Relaxed structures from a DFT study of a Ge dangling bond (backed by three Ge) near the interface of GeO2 on Ge(001) (model 2)

They can include metastable forms and reference structures, such as a clean host or a free molecule. Learned potentials proposed many of the starting structures, and made any amorphous part.

A reaction's end (Ge124H5O64, net moment 1 μB), relaxed in r2SCAN:
193
Lattice="11.3532 0 0 0 11.3532 0 -0.3471 0.6245 28.2975" pbc="T T T"
O 11.116 2.52 0.061
Ge 4.57 4.321 0.09
O 6.194 8.173 0.101
Ge 7.64 1.671 0.169
O 0.67 8.395 0.172
O 3.967 9.781 0.322
O 9.865 10.171 0.871
O 9.542 4.501 1.023
Ge 5.2 8.962 1.325
Ge 2.903 5.696 1.417
Ge 5.86 2.828 1.537
Ge 11.072 9.019 1.537
Ge 8.397 5.72 1.634
Ge 8.708 11.343 1.616
Ge 2.245 0.756 1.746
Ge 0.376 2.442 1.736
Ge 1.371 4.408 2.842
Ge 4.121 7.28 2.835
Ge 9.811 7.313 2.842
Ge 6.909 10.147 2.801
Ge 4.194 1.641 2.947
Ge 1.293 10.227 2.999
Ge 9.921 1.505 3.108
Ge 6.968 4.385 3.064
Ge 11.258 5.856 4.233
Ge 5.578 0.176 4.335
Ge 5.547 5.91 4.348
Ge 2.721 8.694 4.293
Ge 8.324 8.682 4.258
Ge 8.457 2.994 4.406
Ge 2.805 3.099 4.367
Ge 11.264 0.132 4.559
Ge 1.295 7.269 5.717
Ge 4.165 10.092 5.745
Ge 1.391 1.631 5.798
Ge 6.99 1.591 5.783
Ge 9.889 4.447 5.752
Ge 4.154 4.503 5.81
Ge 7.003 7.28 5.767
Ge 9.749 10.052 5.79
Ge 2.775 0.18 7.184
Ge 8.392 0.161 7.202
Ge -0.052 3.037 7.194
Ge 5.584 3.05 7.181
Ge 2.708 5.888 7.198
Ge 8.439 5.852 7.161
Ge 5.58 8.691 7.185
Ge 11.214 8.653 7.168
Ge 4.165 1.625 8.601
Ge 9.853 1.594 8.583
Ge 1.323 4.45 8.645
Ge 7.011 4.456 8.603
Ge 9.84 7.241 8.621
Ge 4.161 7.274 8.607
Ge 1.311 10.107 8.56
Ge 6.984 10.118 8.626
Ge 5.579 0.224 10.007
Ge 8.435 3.019 9.99
Ge 5.574 5.851 10.044
Ge 2.732 8.698 9.981
Ge 8.407 8.666 10.009
Ge -0.086 11.53 10.014
Ge 2.749 3.026 10.054
Ge -0.106 5.841 10.063
Ge 6.994 1.653 11.421
Ge 1.349 7.276 11.426
Ge 4.155 10.136 11.367
Ge 9.845 10.076 11.409
Ge 1.33 1.599 11.477
Ge 4.169 4.429 11.506
Ge 9.829 4.406 11.472
Ge 6.988 7.284 11.469
Ge 8.383 11.514 12.739
Ge -0.072 8.665 12.834
Ge 5.578 8.792 12.811
Ge 2.785 11.506 12.834
Ge -0.1 3.007 12.901
Ge 5.605 3.028 12.943
Ge 8.383 5.814 12.874
Ge 2.818 5.958 12.876
Ge 9.758 1.53 14.173
Ge 9.9 7.188 14.227
Ge 1.376 10.067 14.23
Ge 6.977 10.197 14.219
Ge 4.223 1.493 14.299
Ge 4.178 7.451 14.286
Ge 6.969 4.488 14.424
Ge 1.866 5.017 14.901
Ge 8.295 8.557 15.42
Ge -0.1 11.487 15.492
Ge 8.374 2.908 15.634
Ge 2.864 2.958 15.655
Ge 5.821 6.331 15.752
Ge 2.67 8.695 15.814
Ge 5.618 11.451 15.841
H 2.789 5.828 15.871
Ge -0.185 5.923 15.911
O 7.13 7.445 16.145
H 3.835 3.481 16.718
Ge 1.16 1.72 16.785
O 8.907 9.233 16.925
Ge 10.092 3.974 16.963
Ge 7.025 1.622 17.193
Ge 4.027 10.126 17.276
Ge 10.377 10.118 17.282
O 5.205 6.234 17.427
Ge 1.007 7.541 17.366
O 0.075 2.941 17.515
O 0.112 8.931 18.017
O 5.909 2.749 18.06
Ge 2.573 0.545 18.384
O 9.197 4.198 18.477
O 4.552 8.94 18.523
O 9.96 11.318 18.495
O 1.663 6.673 18.782
Ge 5.277 7.362 18.781
Ge 8.321 0.485 18.922
O 7.322 10.374 18.951
O 3.318 2.009 19.115
Ge 4.973 2.39 19.496
O 6.789 7.728 19.607
O 1.636 10.995 19.564
O 4.395 6.396 19.964
Ge 9.863 4.21 20.086
O 5.603 0.893 20.157
H 8.463 1.176 20.273
O 10.768 5.706 20.258
Ge 1.161 5.908 20.281
Ge 7.278 9.265 20.282
O 10.867 2.821 20.457
O 1.879 4.303 20.539
O 5.144 3.629 20.694
O 8.85 9.073 20.995
O 8.46 3.97 21.083
Ge 5.027 5.298 21.167
Ge 1.097 11.272 21.194
Ge 0.966 3.058 21.407
O 10.738 11.067 21.385
O 1.708 1.506 21.639
O 6.336 9.986 21.597
O 1.555 6.888 21.675
O 6.54 5.849 21.834
Ge 5.701 11.599 21.773
O 1.795 9.961 22.089
Ge 9.731 9.938 22.245
Ge 7.879 4.907 22.425
O 3.99 8.297 22.352
O 3.879 5.391 22.478
O 4.189 11.324 22.59
O 6.499 1.481 22.691
Ge 2.983 6.869 22.681
O 9.228 5.897 22.909
Ge 3.336 9.842 22.862
O 0.515 3.648 22.99
O 10.398 8.6 23.14
O 8.76 10.954 23.294
O 7.409 3.922 23.777
Ge 9.358 7.369 23.826
O 7.708 7.966 23.984
Ge 6.705 2.384 24.164
O 0.585 11.089 24.217
O 2.627 6.965 24.394
H 1.28 10.427 24.372
O 3.005 9.757 24.6
Ge 0.908 3.292 24.651
O 2.55 2.696 24.753
Ge 8.451 11.234 24.992
O 5.322 2.795 25.135
O 7.846 1.516 25.159
O 10.24 7.09 25.29
O -0.147 2.141 25.443
O 0.713 4.826 25.428
O 5.119 8.116 25.36
Ge 3.369 8.213 25.384
Ge 6.825 8.498 25.402
O 7.132 10.219 25.566
Ge 0.094 11.781 25.736
Ge 3.8 2.736 25.964
O 9.833 11.142 26.069
Ge 10.771 5.704 26.182
O 9.366 4.709 26.521
O 7.539 7.565 26.697
O 2.547 8.149 26.907
O 3.834 1.293 26.966
O 3.496 4.13 26.986
O 1.254 11.352 26.979
H 6.623 1.803 27.199
O 5.345 6.092 27.638
O 0.138 6.379 27.614
Ge 2.663 11.783 27.973
Ge 9.167 3.869 28.053
Ge 6.608 7.223 28.143
Ge 1.314 7.607 28.069

A reaction's end (Ge124H5O64, net moment 1 μB), relaxed in r2SCAN:
193
Lattice="11.3532 0 0 0 11.3532 0 -0.3471 0.6245 28.2975" pbc="T T T"
O 11.115 2.512 0.064
Ge 4.57 4.323 0.098
O 6.194 8.167 0.104
Ge 7.639 1.669 0.178
O 0.666 8.395 0.167
O 3.972 9.778 0.328
O 9.867 10.171 0.874
O 9.544 4.499 1.022
Ge 5.206 8.96 1.331
Ge 2.907 5.707 1.411
Ge 5.861 2.83 1.543
Ge 11.074 9.017 1.536
Ge 8.399 5.717 1.635
Ge 8.712 11.344 1.622
Ge 2.248 0.755 1.746
Ge 0.38 2.442 1.737
Ge 1.374 4.413 2.833
Ge 4.125 7.281 2.84
Ge 9.812 7.312 2.841
Ge 6.912 10.147 2.803
Ge 4.195 1.64 2.949
Ge 1.295 10.225 2.998
Ge 9.926 1.505 3.112
Ge 6.972 4.384 3.069
Ge 11.261 5.856 4.231
Ge 5.579 0.174 4.336
Ge 2.721 8.693 4.296
Ge 8.325 8.681 4.258
Ge 8.46 2.992 4.41
Ge 2.806 3.105 4.362
Ge 5.548 5.907 4.353
Ge 11.268 0.129 4.561
Ge 1.293 7.269 5.72
Ge 4.167 10.091 5.745
Ge 1.395 1.635 5.795
Ge 6.992 1.586 5.785
Ge 9.894 4.447 5.752
Ge 4.154 4.499 5.813
Ge 7.005 7.28 5.768
Ge 9.747 10.051 5.789
Ge 2.777 0.183 7.181
Ge 8.395 0.16 7.207
Ge -0.05 3.036 7.195
Ge 5.583 3.04 7.183
Ge 2.709 5.888 7.199
Ge 8.443 5.85 7.158
Ge 5.583 8.692 7.186
Ge 11.207 8.652 7.17
Ge 1.3 10.118 8.548
Ge 4.172 1.611 8.611
Ge 9.854 1.595 8.586
Ge 1.328 4.449 8.647
Ge 7.014 4.449 8.592
Ge 9.835 7.239 8.628
Ge 4.163 7.276 8.607
Ge 6.988 10.113 8.631
Ge 8.435 3.026 9.989
Ge 5.583 5.843 10.032
Ge 2.722 8.713 9.96
Ge 8.401 8.66 10.023
Ge -0.081 11.533 10.02
Ge 5.588 11.564 10.025
Ge 2.755 3.021 10.053
Ge -0.1 5.843 10.063
Ge 7.005 1.654 11.427
Ge 1.357 7.293 11.412
Ge 4.136 10.128 11.37
Ge 9.846 10.075 11.408
Ge 1.331 1.603 11.48
Ge 4.182 4.427 11.495
Ge 9.819 4.413 11.463
Ge 6.976 7.268 11.478
Ge 8.388 11.506 12.748
Ge -0.069 8.666 12.835
Ge 5.492 8.715 12.816
Ge 2.796 11.525 12.85
Ge -0.101 3.022 12.902
Ge 5.616 3.031 12.947
Ge 8.399 5.825 12.888
Ge 2.771 5.909 12.861
Ge 9.783 1.508 14.191
Ge 1.399 10.061 14.226
Ge 6.923 10.158 14.16
Ge 4.239 1.525 14.342
Ge 1.348 4.526 14.282
Ge 9.916 7.197 14.254
Ge 7.003 4.471 14.43
Ge 4.129 7.339 14.356
Ge 8.273 8.579 15.381
Ge -0.016 11.518 15.509
Ge 8.399 2.887 15.649
Ge 2.85 3.109 15.557
Ge -0.098 5.843 15.825
Ge 5.868 6.3 15.782
Ge 2.681 8.691 15.832
Ge 5.641 11.433 15.834
O 7.141 7.463 16.162
Ge 1.247 1.8 16.779
O 8.81 9.481 16.792
Ge 10.117 3.972 16.961
Ge 7.051 1.584 17.196
Ge 10.381 10.125 17.244
Ge 1.038 7.478 17.314
Ge 4.056 10.117 17.279
O 0.08 2.922 17.547
O 5.256 6.221 17.46
O -0.046 8.761 17.895
O 5.875 2.7 18.008
H 3.579 4.689 18.026
H 3.072 4.229 18.321
Ge 2.599 0.54 18.377
O 9.2 4.226 18.455
O 4.588 8.937 18.529
O 9.994 11.276 18.512
O 1.641 6.682 18.789
Ge 5.311 7.363 18.804
Ge 8.357 0.458 18.938
O 7.359 10.35 18.997
O 3.349 1.937 19.213
Ge 5.009 2.379 19.495
O 1.567 10.997 19.491
O 6.815 7.713 19.645
O 4.405 6.413 19.98
Ge 9.823 4.24 20.081
O 5.718 0.923 20.169
H 8.518 1.172 20.273
O 10.732 5.731 20.26
Ge 1.124 5.912 20.281
Ge 7.3 9.248 20.33
O 10.796 2.84 20.489
O 1.822 4.295 20.521
O 5.182 3.644 20.666
O 8.391 4.034 21.042
O 8.855 9.025 21.063
Ge 1.068 11.262 21.141
Ge 5.018 5.297 21.175
Ge 0.92 3.053 21.405
O 10.715 11.054 21.374
O 1.66 1.496 21.601
O 6.344 9.978 21.629
O 1.525 6.884 21.677
Ge 5.712 11.595 21.775
O 6.493 5.86 21.917
O 1.775 9.95 22.031
O 3.97 8.283 22.319
Ge 9.744 9.93 22.279
Ge 7.862 4.922 22.439
O 3.829 5.365 22.452
O 4.145 11.322 22.482
Ge 2.963 6.86 22.668
O 6.47 1.45 22.755
Ge 3.317 9.835 22.805
O 9.223 5.902 22.912
O 0.517 3.638 22.999
O 10.42 8.604 23.183
O 8.776 10.963 23.315
O 7.451 3.899 23.78
Ge 9.364 7.368 23.84
O 7.717 7.976 23.991
Ge 6.715 2.384 24.198
O 0.589 11.078 24.213
O 2.63 6.966 24.385
H 1.303 10.434 24.363
O 3.007 9.764 24.549
Ge 0.92 3.283 24.657
O 2.567 2.694 24.757
Ge 8.459 11.234 25.012
O 7.857 1.517 25.192
O 5.341 2.832 25.167
O 10.239 7.077 25.304
O 0.723 4.818 25.432
O 5.117 8.133 25.353
Ge 3.366 8.229 25.359
Ge 6.825 8.502 25.406
O -0.13 2.131 25.452
O 7.138 10.221 25.582
Ge 0.107 11.769 25.736
Ge 3.808 2.74 25.977
O 9.848 11.135 26.081
Ge 10.781 5.692 26.19
O 9.374 4.697 26.524
O 7.534 7.559 26.696
O 2.53 8.182 26.876
O 3.847 1.289 26.969
O 3.483 4.124 27.005
O 1.276 11.339 26.97
H 6.617 1.794 27.213
O 5.343 6.088 27.634
O 0.156 6.372 27.616
Ge 2.673 11.78 27.975
Ge 9.167 3.862 28.057
Ge 6.607 7.217 28.144
Ge 1.322 7.618 28.055

A reaction's end (Ge124H5O64, net moment 1 μB), relaxed in r2SCAN:
193
Lattice="11.3532 0 0 0 11.3532 0 -0.3471 0.6245 28.2975" pbc="T T T"
O 11.118 2.508 0.056
Ge 4.572 4.319 0.089
O 6.197 8.164 0.096
Ge 7.641 1.665 0.169
O 0.668 8.391 0.158
O 3.975 9.774 0.319
O 9.869 10.167 0.865
O 9.547 4.495 1.014
Ge 5.209 8.956 1.322
Ge 2.909 5.703 1.403
Ge 5.864 2.826 1.534
Ge 11.076 9.013 1.527
Ge 8.402 5.713 1.627
Ge 8.714 11.34 1.613
Ge 2.25 0.751 1.738
Ge 0.383 2.438 1.729
Ge 1.376 4.41 2.825
Ge 4.128 7.277 2.831
Ge 9.815 7.308 2.832
Ge 6.914 10.143 2.794
Ge 4.197 1.636 2.94
Ge 1.297 10.221 2.99
Ge 9.928 1.501 3.103
Ge 6.975 4.38 3.06
Ge 11.263 5.852 4.223
Ge 8.327 8.677 4.249
Ge 5.582 0.17 4.327
Ge 5.551 5.903 4.344
Ge 2.724 8.689 4.288
Ge 8.463 2.988 4.402
Ge 2.808 3.101 4.353
Ge 11.27 0.126 4.553
Ge 9.897 4.443 5.743
Ge 1.296 7.266 5.711
Ge 4.17 10.087 5.737
Ge 1.398 1.631 5.787
Ge 6.994 1.582 5.776
Ge 4.157 4.495 5.805
Ge 7.008 7.276 5.759
Ge 9.749 10.047 5.78
Ge 8.446 5.847 7.15
Ge 2.78 0.179 7.173
Ge -0.047 3.033 7.187
Ge 5.585 3.037 7.174
Ge 2.712 5.884 7.191
Ge 11.21 8.649 7.161
Ge 5.585 8.688 7.177
Ge 8.397 11.51 7.198
Ge 1.302 10.114 8.54
Ge 4.174 1.608 8.602
Ge 9.856 1.591 8.578
Ge 1.331 4.445 8.638
Ge 7.017 4.446 8.583
Ge 9.838 7.235 8.619
Ge 4.165 7.273 8.598
Ge 6.99 10.109 8.623
Ge 2.758 3.017 10.045
Ge 8.438 3.022 9.98
Ge 5.585 5.84 10.024
Ge 2.724 8.71 9.952
Ge 8.404 8.657 10.015
Ge -0.078 11.529 10.011
Ge 5.591 11.561 10.016
Ge -0.098 5.839 10.055
Ge 7.008 1.65 11.419
Ge 1.359 7.289 11.404
Ge 4.138 10.124 11.361
Ge 9.848 10.072 11.4
Ge 1.334 1.599 11.471
Ge 4.185 4.424 11.487
Ge 9.822 4.41 11.454
Ge 6.978 7.264 11.47
Ge 8.391 11.502 12.74
Ge -0.067 8.663 12.827
Ge 5.494 8.711 12.807
Ge 2.799 11.521 12.841
Ge -0.099 3.018 12.893
Ge 5.618 3.028 12.938
Ge 8.402 5.821 12.88
Ge 2.773 5.905 12.853
Ge 9.786 1.504 14.183
Ge 9.918 7.194 14.246
Ge 1.401 10.057 14.217
Ge 6.924 10.154 14.151
Ge 4.241 1.521 14.334
Ge 1.35 4.523 14.273
Ge 4.131 7.335 14.348
Ge 7.005 4.467 14.421
Ge 8.275 8.576 15.372
Ge 2.854 3.106 15.548
Ge -0.013 11.515 15.5
Ge 8.401 2.884 15.641
Ge -0.096 5.839 15.816
Ge 5.87 6.296 15.774
Ge 2.683 8.688 15.824
Ge 5.644 11.429 15.826
O 7.145 7.459 16.155
Ge 1.25 1.797 16.77
O 8.811 9.481 16.781
Ge 10.12 3.968 16.952
Ge 7.053 1.579 17.188
Ge 10.383 10.122 17.235
Ge 1.039 7.474 17.306
Ge 4.058 10.113 17.271
O 0.082 2.917 17.538
O 5.257 6.216 17.451
O -0.046 8.756 17.885
O 5.877 2.696 17.999
H 3.574 4.681 18.009
H 3.068 4.229 18.318
Ge 2.601 0.537 18.369
O 9.203 4.223 18.447
O 4.59 8.932 18.521
O 9.996 11.273 18.504
O 1.643 6.679 18.781
Ge 5.313 7.359 18.796
Ge 8.359 0.454 18.929
O 7.361 10.345 18.989
O 3.351 1.932 19.207
Ge 5.011 2.375 19.488
O 1.567 10.994 19.482
O 6.817 7.708 19.637
O 4.407 6.409 19.972
Ge 9.825 4.237 20.073
O 5.721 0.918 20.162
H 8.519 1.167 20.265
O 10.733 5.728 20.252
Ge 1.126 5.909 20.273
Ge 7.302 9.243 20.322
O 10.797 2.837 20.482
O 1.824 4.291 20.512
O 5.183 3.64 20.658
O 8.393 4.032 21.033
O 8.857 9.021 21.055
Ge 1.07 11.258 21.132
Ge 5.02 5.293 21.167
Ge 0.922 3.049 21.396
O 10.717 11.05 21.366
O 1.662 1.492 21.593
O 6.346 9.974 21.621
O 1.526 6.88 21.669
Ge 5.714 11.591 21.767
O 6.494 5.856 21.91
O 1.778 9.947 22.021
O 3.972 8.279 22.311
Ge 9.746 9.926 22.27
Ge 7.864 4.918 22.431
O 3.83 5.361 22.444
O 4.148 11.318 22.476
O 6.473 1.446 22.746
Ge 2.965 6.856 22.66
Ge 3.319 9.831 22.796
O 9.225 5.898 22.904
O 0.521 3.636 22.99
O 10.422 8.6 23.175
O 8.778 10.958 23.306
O 7.454 3.895 23.772
Ge 9.367 7.364 23.832
O 7.72 7.973 23.983
Ge 6.718 2.381 24.189
O 0.591 11.076 24.203
O 2.632 6.962 24.377
H 1.304 10.43 24.352
O 3.008 9.76 24.54
Ge 0.923 3.28 24.649
O 2.57 2.691 24.748
Ge 8.462 11.231 25.004
O 7.86 1.513 25.184
O 5.344 2.828 25.159
O 10.241 7.073 25.296
O 5.119 8.13 25.344
O -0.127 2.127 25.443
O 0.726 4.814 25.424
Ge 3.369 8.225 25.351
Ge 6.827 8.499 25.398
O 7.141 10.218 25.575
Ge 0.11 11.765 25.727
Ge 3.811 2.736 25.968
O 9.851 11.132 26.072
Ge 10.783 5.688 26.182
O 9.377 4.694 26.516
O 7.536 7.555 26.687
O 2.533 8.178 26.868
O 3.85 1.286 26.96
O 3.486 4.121 26.996
O 1.279 11.335 26.96
H 6.619 1.79 27.205
O 5.345 6.084 27.626
O 0.158 6.369 27.608
Ge 9.17 3.858 28.048
Ge 1.325 7.615 28.046
Ge 2.676 11.776 27.966
Ge 6.609 7.213 28.135

A reaction's end (Ge124H5O64, net moment 1 μB), relaxed in r2SCAN under constraints:
193
Lattice="11.3532 0 0 0 11.3532 0 -0.3471 0.6245 28.2975" pbc="T T T"
O 11.114 2.513 0.064
Ge 4.569 4.321 0.094
O 6.189 8.168 0.102
Ge 7.638 1.669 0.175
O 0.663 8.39 0.166
O 3.967 9.778 0.326
O 9.864 10.169 0.872
O 9.542 4.5 1.022
Ge 5.202 8.96 1.329
Ge 2.905 5.702 1.412
Ge 5.859 2.828 1.541
Ge 11.072 9.015 1.535
Ge 8.397 5.718 1.635
Ge 8.71 11.342 1.619
Ge 2.245 0.755 1.746
Ge 0.378 2.442 1.737
Ge 1.372 4.411 2.835
Ge 4.123 7.279 2.839
Ge 9.81 7.311 2.842
Ge 6.909 10.146 2.801
Ge 4.192 1.64 2.949
Ge 1.292 10.224 2.997
Ge 9.923 1.503 3.111
Ge 6.969 4.383 3.067
Ge 11.259 5.855 4.232
Ge 5.577 0.174 4.336
Ge 2.719 8.692 4.295
Ge 8.322 8.681 4.258
Ge 8.457 2.991 4.409
Ge 2.804 3.104 4.364
Ge 5.546 5.906 4.353
Ge 11.265 0.128 4.561
Ge 1.291 7.269 5.72
Ge 4.164 10.09 5.745
Ge 1.392 1.633 5.795
Ge 6.989 1.586 5.785
Ge 9.892 4.446 5.751
Ge 4.152 4.5 5.815
Ge 7.003 7.279 5.768
Ge 9.744 10.05 5.79
Ge 2.774 0.181 7.181
Ge 8.392 0.16 7.208
Ge -0.053 3.035 7.195
Ge 5.581 3.041 7.184
Ge 8.441 5.849 7.158
Ge 2.708 5.89 7.202
Ge 5.58 8.692 7.186
Ge 11.205 8.651 7.17
Ge 4.168 1.61 8.61
Ge 9.85 1.594 8.588
Ge 1.326 4.448 8.645
Ge 7.012 4.449 8.594
Ge 9.833 7.237 8.628
Ge 4.16 7.28 8.611
Ge 1.298 10.116 8.55
Ge 6.984 10.113 8.632
Ge 8.432 3.026 9.992
Ge 5.58 5.845 10.033
Ge 2.721 8.717 9.968
Ge 8.399 8.66 10.022
Ge -0.084 11.532 10.02
Ge 5.584 11.565 10.025
Ge 2.752 3.019 10.052
Ge -0.102 5.841 10.064
Ge 7 1.653 11.429
Ge 1.353 7.291 11.413
Ge 4.134 10.134 11.379
Ge 9.841 10.075 11.409
Ge 1.327 1.601 11.478
Ge 4.178 4.427 11.492
Ge 9.817 4.41 11.464
Ge 6.973 7.27 11.479
Ge 8.382 11.505 12.749
Ge -0.073 8.665 12.835
Ge 5.493 8.717 12.821
Ge -0.107 3.02 12.899
Ge 5.611 3.034 12.947
Ge 8.396 5.824 12.887
Ge 2.766 5.904 12.862
Ge 2.795 11.532 12.859
Ge 9.775 1.504 14.19
Ge 1.393 10.059 14.224
Ge 6.921 10.161 14.171
Ge 4.231 1.532 14.344
Ge 1.333 4.516 14.268
Ge 9.911 7.196 14.252
Ge 6.999 4.472 14.429
Ge 4.127 7.336 14.353
Ge 8.271 8.575 15.388
Ge -0.03 11.507 15.509
Ge 8.396 2.89 15.646
Ge 2.801 3.082 15.555
Ge -0.1 5.839 15.818
Ge 5.861 6.297 15.782
Ge 2.682 8.691 15.825
Ge 5.636 11.441 15.841
O 7.134 7.46 16.161
H 3.63 3.937 16.538
Ge 1.214 1.773 16.792
O 8.82 9.444 16.814
Ge 10.11 3.976 16.961
Ge 7.057 1.587 17.198
Ge 10.386 10.108 17.248
Ge 1.049 7.466 17.304
Ge 4.052 10.117 17.278
O 0.062 2.916 17.547
O 5.245 6.217 17.459
O -0.021 8.756 17.899
O 5.903 2.715 18.022
H 3.563 4.455 18.339
Ge 2.599 0.541 18.376
O 9.203 4.238 18.46
O 4.575 8.933 18.529
O 10 11.259 18.518
O 1.665 6.638 18.759
Ge 5.302 7.36 18.802
Ge 8.364 0.454 18.932
O 7.35 10.356 18.989
O 3.341 1.974 19.161
Ge 5 2.395 19.488
O 1.588 10.993 19.505
O 6.806 7.717 19.64
O 4.403 6.404 19.981
Ge 9.842 4.236 20.08
O 5.67 0.915 20.158
H 8.515 1.167 20.27
O 10.757 5.724 20.261
Ge 1.151 5.902 20.271
Ge 7.293 9.253 20.323
O 10.823 2.836 20.471
O 1.853 4.29 20.53
O 5.186 3.634 20.688
O 8.853 9.036 21.05
O 8.421 4.019 21.055
Ge 5.028 5.295 21.179
Ge 1.08 11.26 21.151
Ge 0.938 3.049 21.401
O 10.726 11.054 21.377
O 1.681 1.494 21.6
O 6.34 9.987 21.621
O 1.553 6.893 21.653
Ge 5.707 11.604 21.769
O 6.514 5.859 21.894
O 1.79 9.951 22.042
O 3.986 8.292 22.331
Ge 9.743 9.931 22.272
Ge 7.874 4.918 22.437
O 3.852 5.376 22.466
O 4.162 11.33 22.522
O 6.489 1.465 22.726
Ge 2.977 6.868 22.665
Ge 3.329 9.841 22.823
O 9.231 5.901 22.916
O 0.513 3.63 22.992
O 10.418 8.603 23.175
O 8.774 10.961 23.308
O 7.442 3.907 23.781
Ge 9.365 7.37 23.84
O 7.716 7.974 23.989
Ge 6.713 2.385 24.183
O 0.589 11.084 24.211
O 2.624 6.973 24.379
H 1.298 10.435 24.362
O 3.007 9.765 24.564
Ge 0.914 3.283 24.652
O 2.56 2.693 24.754
Ge 8.456 11.233 25.005
O 5.332 2.817 25.149
O 7.851 1.515 25.181
O 10.237 7.084 25.308
O 0.716 4.822 25.42
O 5.116 8.125 25.352
Ge 3.365 8.225 25.363
Ge 6.823 8.5 25.403
O -0.136 2.133 25.452
O 7.134 10.22 25.575
Ge 0.103 11.771 25.734
Ge 3.805 2.736 25.97
O 9.843 11.136 26.076
Ge 10.778 5.694 26.187
O 9.372 4.698 26.523
O 7.533 7.561 26.696
O 2.533 8.17 26.882
O 3.842 1.289 26.966
O 3.488 4.125 26.996
O 1.268 11.34 26.972
H 6.617 1.797 27.208
O 5.343 6.087 27.634
O 0.157 6.365 27.615
Ge 2.668 11.78 27.973
Ge 9.166 3.864 28.056
Ge 6.605 7.218 28.143
Ge 1.32 7.613 28.058
